Relaxed structures: F-43m AlP(111)B on R-3m CdCl2(0001)

4 cells of AlP(111)B on 4 of CdCl2(0001), with [1-10] along [1-210]; the film is strained by −0.6% and −0.6% in the plane and +0.4% along its normal. The learned potential PET-MAD placed the film on the substrate, for up to three pairs of terminations. DFT then relaxed up to 6 Å on each side of the interface, with the rest of the substrate held and the rest of the film rigid, and the same atoms of each slab alone.

The interface (28 Al, 16 Cd, 32 Cl and 28 P atoms), relaxed in r2SCAN+rVV10:
104
Lattice="7.6803 0 0 -3.8401 6.6513 0 0 0 56" pbc="T T F"
Cl 1.917 1.107 6.578
Cl 5.757 1.107 6.578
Cl -0.003 4.432 6.578
Cl 3.837 4.432 6.578
Cd 1.918 3.325 8.021
Cd 5.758 3.325 8.021
Cd -0.002 6.651 8.021
Cd 3.838 6.651 8.021
Cl -0.003 2.217 9.457
Cl 3.838 2.217 9.457
Cl -1.923 5.542 9.457
Cl 1.918 5.542 9.457
Cl 0 0 12.419
Cl 3.84 0 12.419
Cl -1.92 3.326 12.419
Cl 1.92 3.326 12.419
Cd 0 2.217 13.858
Cd 3.84 2.217 13.858
Cd -1.92 5.543 13.858
Cd 1.92 5.543 13.858
Cl 1.92 1.109 15.298
Cl 5.76 1.109 15.298
Cl 0 4.434 15.298
Cl 3.84 4.434 15.298
Cl 0 2.217 18.211
Cl 3.84 2.217 18.211
Cl -1.92 5.543 18.211
Cl 1.92 5.543 18.211
Cd 1.92 1.109 19.65
Cd 5.76 1.109 19.65
Cd 0 4.434 19.65
Cd 3.84 4.434 19.65
Cl 0 0 21.09
Cl 3.84 0 21.09
Cl -1.92 3.326 21.09
Cl 1.92 3.326 21.09
Cl 3.756 4.431 23.941
Cl 1.824 1.113 24.084
Cl 5.685 1.111 24.081
Cl -0.084 4.418 24.083
Cd 1.893 3.358 25.448
Cd 5.611 3.357 25.444
Cd 3.751 6.578 25.446
Cd -0.089 6.648 25.571
Cl -0.099 2.213 26.922
Cl 3.748 2.243 26.916
Cl -2.038 5.524 26.915
Cl 1.854 5.524 26.916
Al -0.154 2.207 29.335
P 3.68 4.423 30.131
P 5.684 1.145 30.246
P 1.681 1.143 30.254
P -0.159 4.329 30.251
Al -0.157 6.64 30.857
Al 1.876 3.381 31.169
Al 5.485 3.381 31.166
Al 3.68 6.506 31.167
P -0.162 6.639 33.295
P 1.761 3.315 33.511
P 5.593 3.315 33.508
P 3.677 6.634 33.509
Al -0.164 2.204 34.265
Al 3.677 2.181 34.252
Al -2.063 5.541 34.251
Al 1.737 5.542 34.252
P -0.162 2.204 36.624
P 3.678 2.204 36.624
P -2.083 5.53 36.624
P 1.758 5.53 36.624
Al 1.758 1.095 37.424
Al 5.598 1.095 37.424
Al -0.163 4.421 37.424
Al 3.678 4.421 37.424
P 1.758 1.095 39.79
P 5.598 1.095 39.79
P -0.163 4.421 39.79
P 3.678 4.421 39.79
Al 1.758 3.312 40.59
Al 5.598 3.312 40.59
Al -0.163 6.638 40.59
Al 3.678 6.638 40.59
P 1.758 3.312 42.956
P 5.598 3.312 42.956
P -0.163 6.638 42.956
P 3.678 6.638 42.956
Al -0.162 2.204 43.756
Al 3.678 2.204 43.756
Al -2.083 5.53 43.756
Al 1.758 5.53 43.756
P -0.157 2.206 46.12
P 3.681 2.193 46.115
P -2.069 5.535 46.116
P 1.752 5.537 46.114
Al 3.68 4.422 46.857
Al 1.767 1.093 46.964
Al 5.597 1.095 46.965
Al -0.157 4.428 46.965
P 1.955 0.982 49.338
P 5.405 0.986 49.338
P 3.676 4.422 49.283
P -0.162 4.649 49.338
Al 7.519 0.15 49.404
Al 1.617 3.232 49.404
Al 5.736 3.235 49.408

The strained slab of F-43m AlP(111)B alone (28 Al and 28 P atoms), relaxed in r2SCAN+rVV10:
56
Lattice="7.6803 0 0 -3.8401 6.6513 0 0 0 33.6" pbc="T T F"
Al -2.109 5.523 6.781
P 5.572 1.087 7.516
P 1.732 0.993 7.678
P -0.272 4.461 7.677
P 3.735 4.462 7.678
Al 1.732 3.306 8.24
Al 3.785 0.056 8.576
Al 7.359 0.057 8.576
Al 5.572 3.151 8.575
P 1.735 3.302 10.689
P 5.575 3.297 10.915
P -0.181 6.629 10.915
P 3.651 6.63 10.915
Al -0.162 2.206 11.652
Al 3.633 2.206 11.652
Al -2.105 5.518 11.667
Al 1.735 5.492 11.652
P -0.18 2.187 14.024
P 3.66 2.187 14.024
P -2.1 5.513 14.024
P 1.74 5.513 14.024
Al 1.74 1.079 14.823
Al 5.58 1.079 14.823
Al -0.18 4.404 14.823
Al 3.66 4.404 14.823
P 1.74 1.079 17.189
P 5.58 1.079 17.189
P -0.18 4.404 17.189
P 3.66 4.404 17.189
Al 1.74 3.296 17.989
Al 5.58 3.296 17.989
Al -0.18 6.621 17.989
Al 3.66 6.621 17.989
P 1.74 3.296 20.355
P 5.58 3.296 20.355
P -0.18 6.621 20.355
P 3.66 6.621 20.355
Al -0.18 2.187 21.155
Al 3.66 2.187 21.155
Al -2.1 5.513 21.155
Al 1.74 5.513 21.155
P -0.175 2.189 23.519
P 3.663 2.177 23.514
P -2.087 5.518 23.515
P 1.734 5.52 23.513
Al 3.663 4.405 24.257
Al 1.749 1.076 24.363
Al 5.58 1.078 24.364
Al -0.174 4.411 24.364
P 1.938 0.966 26.737
P 5.388 0.969 26.738
P 3.658 4.405 26.682
P -0.18 4.632 26.737
Al 7.502 0.133 26.803
Al 1.599 3.215 26.803
Al 5.719 3.218 26.807

The interface (28 Al, 16 Cd, 32 Cl and 28 P atoms), relaxed in r2SCAN+rVV10:
104
Lattice="7.6803 0 0 -3.8401 6.6513 0 0 0 60.48" pbc="T T F"
Cl 1.917 1.107 7.688
Cl 5.757 1.107 7.688
Cl -0.003 4.432 7.688
Cl 3.837 4.432 7.688
Cd 1.918 3.325 9.131
Cd 5.758 3.325 9.131
Cd -0.002 6.651 9.131
Cd 3.838 6.651 9.131
Cl -0.003 2.217 10.567
Cl 3.838 2.217 10.567
Cl -1.923 5.542 10.567
Cl 1.918 5.542 10.567
Cl 0 0 13.529
Cl 3.84 0 13.529
Cl -1.92 3.326 13.529
Cl 1.92 3.326 13.529
Cd 0 2.217 14.968
Cd 3.84 2.217 14.968
Cd -1.92 5.543 14.968
Cd 1.92 5.543 14.968
Cl 1.92 1.109 16.407
Cl 5.76 1.109 16.407
Cl 0 4.434 16.407
Cl 3.84 4.434 16.407
Cl 0 2.217 19.321
Cl 3.84 2.217 19.321
Cl -1.92 5.543 19.321
Cl 1.92 5.543 19.321
Cd 1.92 1.109 20.76
Cd 5.76 1.109 20.76
Cd 0 4.434 20.76
Cd 3.84 4.434 20.76
Cl 0 0 22.199
Cl 3.84 0 22.199
Cl -1.92 3.326 22.199
Cl 1.92 3.326 22.199
Cl 1.932 1.119 25.135
Cl 5.743 1.12 25.135
Cl 3.838 4.42 25.136
Cl -0.003 4.437 25.172
Cd 7.677 0.003 26.512
Cd 3.837 0.007 26.598
Cd 1.92 3.326 26.598
Cd 5.755 3.327 26.598
Cl -0.003 2.192 28.005
Cl 3.837 2.22 28.012
Cl -1.947 5.56 28.005
Cl 1.941 5.559 28.005
P -1.873 3.364 31.054
P 1.862 3.364 31.054
P -0.006 6.598 31.055
Al 2.329 1.356 32.047
Al 5.34 1.356 32.047
Al 3.834 3.963 32.047
Al -0.006 4.441 32.046
P 1.883 1.098 34.353
P 5.786 1.098 34.353
P -0.005 4.442 34.403
P 3.835 4.479 34.353
Al -0.005 2.243 35.17
Al 3.835 2.225 35.151
Al -1.91 5.541 35.171
Al 1.899 5.541 35.171
P -0.005 2.225 37.535
P 3.835 2.225 37.535
P -1.925 5.551 37.535
P 1.915 5.551 37.535
Al -0.005 0.008 38.335
Al 3.835 0.008 38.335
Al -1.925 3.334 38.335
Al 1.915 3.334 38.335
P -0.005 0.008 40.701
P 3.835 0.008 40.701
P -1.925 3.334 40.701
P 1.915 3.334 40.701
Al 1.915 1.117 41.501
Al 5.755 1.117 41.501
Al -0.005 4.442 41.501
Al 3.835 4.442 41.501
P 1.915 1.117 43.867
P 5.755 1.117 43.867
P -0.005 4.443 43.867
P 3.835 4.443 43.867
Al -0.005 2.225 44.667
Al 3.835 2.225 44.667
Al -1.925 5.551 44.667
Al 1.915 5.551 44.667
P -0.005 2.225 47.033
P 3.835 2.225 47.033
P -1.925 5.551 47.033
P 1.915 5.551 47.033
Al 5.755 3.334 47.466
Al 1.915 3.362 47.933
Al 0.018 6.647 47.933
Al 3.812 6.646 47.934
P -1.923 3.333 49.658
P 1.918 3.417 50.428
P 0.065 6.621 50.429
P 3.767 6.62 50.429
Al 1.914 1.119 50.574
Al 5.758 1.524 51.109
Al -0.353 4.24 51.102
Al 4.193 4.239 51.109
P -1.917 3.335 52.8

The strained slab of F-43m AlP(111)B alone (28 Al and 28 P atoms), relaxed in r2SCAN+rVV10:
56
Lattice="7.6803 0 0 -3.8401 6.6513 0 0 0 35.84" pbc="T T F"
P -1.871 3.363 7.047
P 1.865 3.362 7.046
P -0.002 6.597 7.047
Al 2.336 1.356 8.045
Al 5.34 1.356 8.045
Al 3.837 3.959 8.045
Al -0.003 4.44 8.042
P 1.887 1.096 10.352
P 5.789 1.096 10.351
P -0.002 4.439 10.402
P 3.838 4.476 10.352
Al -0.002 2.241 11.17
Al 3.838 2.223 11.152
Al -1.906 5.539 11.17
Al 1.902 5.539 11.171
P -0.002 2.22 13.536
P 3.838 2.22 13.536
P -1.922 5.546 13.536
P 1.918 5.546 13.536
Al -0.002 0.003 14.336
Al 3.838 0.003 14.336
Al -1.922 3.329 14.336
Al 1.918 3.329 14.336
P -0.002 0.003 16.702
P 3.838 0.003 16.702
P -1.922 3.329 16.702
P 1.918 3.329 16.702
Al 1.918 1.112 17.502
Al 5.758 1.112 17.502
Al -0.002 4.437 17.502
Al 3.838 4.437 17.502
P 1.918 1.112 19.868
P 5.758 1.112 19.868
P -0.002 4.438 19.868
P 3.838 4.438 19.868
Al -0.002 2.22 20.668
Al 3.838 2.22 20.668
Al -1.922 5.546 20.668
Al 1.918 5.546 20.668
P -0.002 2.22 23.034
P 3.838 2.22 23.034
P -1.922 5.546 23.034
P 1.918 5.546 23.034
Al -1.922 3.329 23.466
Al 1.918 3.357 23.933
Al 0.022 6.642 23.934
Al 3.815 6.641 23.934
P -1.92 3.328 25.659
P 1.921 3.412 26.429
P 0.069 6.616 26.43
P 3.77 6.615 26.43
Al 1.917 1.113 26.574
Al 5.761 1.519 27.11
Al -0.35 4.235 27.102
Al 4.196 4.234 27.109
P -1.914 3.33 28.8
